Relaxed crystal structures

Ba2CeSnO6 (I4/m), relaxed in r2SCAN:
{"group": "I4/m", "cell": {"a": 6.038, "c": 8.601}, "sites": [["Ba", "4d", 0, 0.5, 0.25], ["Ce", "2a", 0, 0, 0], ["Sn", "2b", 0, 0, 0.5], ["O", "4e", 0, 0, 0.2589], ["O", "8h", 0.2276, 0.2907, 0]]}

Ba2PbCeO6 (I4/m), relaxed in r2SCAN:
{"group": "I4/m", "cell": {"a": 6.119, "c": 8.783}, "sites": [["Ba", "4d", 0, 0.5, 0.25], ["Ce", "2a", 0, 0, 0], ["Pb", "2b", 0, 0, 0.5], ["O", "4e", 0, 0, 0.2525], ["O", "8h", 0.2055, 0.3002, 0]]}

Ce2Lu2O7 (P-4m2), relaxed in r2SCAN:
{"group": "P-4m2", "cell": {"a": 3.794, "c": 10.645}, "sites": [["Lu", "2g", 0, 0.5, 0.1358], ["Ce", "2g", 0, 0.5, 0.629], ["O", "1a", 0, 0, 0], ["O", "2e", 0, 0, 0.255], ["O", "2f", 0.5, 0.5, 0.224], ["O", "1c", 0.5, 0.5, 0.5], ["O", "1d", 0, 0, 0.5]]}

Ba2CeSnO6 (C2/m), relaxed in r2SCAN:
{"group": "C2/m", "cell": {"a": 10.471, "b": 6.044, "c": 6.074, "beta": 125.36}, "sites": [["Ba", "4i", 0.2507, 0, 0.7526], ["Sn", "2a", 0, 0, 0], ["Ce", "2d", 0, 0.5, 0.5], ["O", "4i", 0.2408, 0, 0.2855], ["O", "8j", 0.0233, 0.2417, 0.783]]}
